Relaxed surfaces of GeZnNi2 (Fm-3m)

Miller indices refer to the conventional cell with roughly a = 5.7 Å. A slab's termination, or an adsorbate's site, needn't be the most stable one. Unless it was free, the lattice is the bulk crystal's, which may come from another functional.

A (110) slab with H added as an adsorbate (Ge10HNi20Zn10), relaxed in RPBE with the first 24 atoms held:
41
Lattice="4.1523 5.8723 0 -4.1523 5.8723 0 0 0 22.2847" pbc="T T F"
Zn 0 2.936 5.498
Zn 0 8.808 5.498
Ge 0 0 5.667
Ge 0 5.872 5.667
Ni -2.076 4.464 5.857
Ni 2.076 4.464 5.857
Ni -2.076 7.28 5.857
Ni 2.076 7.28 5.857
Ge -2.076 2.936 7.747
Ge 2.076 2.936 7.747
Ni 0 1.47 7.849
Ni 0 4.403 7.849
Ni 0 7.342 7.849
Ni 0 10.275 7.849
Zn -2.076 5.872 7.871
Zn 2.076 5.872 7.871
Ge 0 0 9.892
Zn 0 2.936 9.892
Ni -2.076 4.366 9.892
Ni 2.076 4.366 9.892
Ge 0 5.872 9.892
Ni -2.076 7.379 9.892
Ni 2.076 7.379 9.892
Zn 0 8.808 9.892
Zn 2.085 5.82 11.928
Zn -2.068 5.924 11.928
Ni -0.012 1.478 11.96
Ni -0.012 4.394 11.96
Ni 0.031 7.35 11.953
Ge -2.068 8.808 11.955
Ni 0.031 10.267 11.953
Ge -2.071 2.936 12.075
Ni -2.081 4.582 13.939
Ni 2.071 7.163 13.939
Ni 2.066 4.314 13.975
Ni -2.087 7.431 13.975
Ge 0 0.004 14.136
Ge 0 5.868 14.136
Zn -0.126 2.936 14.263
Zn 0.122 8.808 14.271
H -1.874 8.808 14.937

A (110) slab with S added as an adsorbate (Ge10Ni20SZn10), relaxed in RPBE with the first 24 atoms held:
41
Lattice="4.1523 5.8723 0 -4.1523 5.8723 0 0 0 22.2847" pbc="T T F"
Zn 0 2.936 5.498
Zn 0 8.808 5.498
Ge 0 0 5.667
Ge 0 5.872 5.667
Ni -2.076 4.464 5.857
Ni 2.076 4.464 5.857
Ni -2.076 7.28 5.857
Ni 2.076 7.28 5.857
Ge -2.076 2.936 7.747
Ge 2.076 2.936 7.747
Ni 0 1.47 7.849
Ni 0 4.403 7.849
Ni 0 7.342 7.849
Ni 0 10.275 7.849
Zn -2.076 5.872 7.871
Zn 2.076 5.872 7.871
Ge 0 0 9.892
Zn 0 2.936 9.892
Ni -2.076 4.366 9.892
Ni 2.076 4.366 9.892
Ge 0 5.872 9.892
Ni -2.076 7.379 9.892
Ni 2.076 7.379 9.892
Zn 0 8.808 9.892
Ge -2.076 2.936 11.947
Zn -2.076 5.871 11.917
Zn 2.076 5.873 11.916
Ni 0.02 1.496 11.966
Ni 0.02 4.375 11.966
Ni -0.02 7.369 11.966
Ni -0.02 10.247 11.966
Ge 2.076 2.935 12.089
Ni -2.076 4.36 13.883
Ni 2.076 7.383 13.883
Ni 2.076 4.647 14.056
Ge 0 5.871 14.099
Ge 4.152 5.871 14.099
Ni -2.076 7.095 14.057
Zn -0.041 2.935 14.389
Zn 0.041 8.807 14.389
S -2.076 8.807 15.576
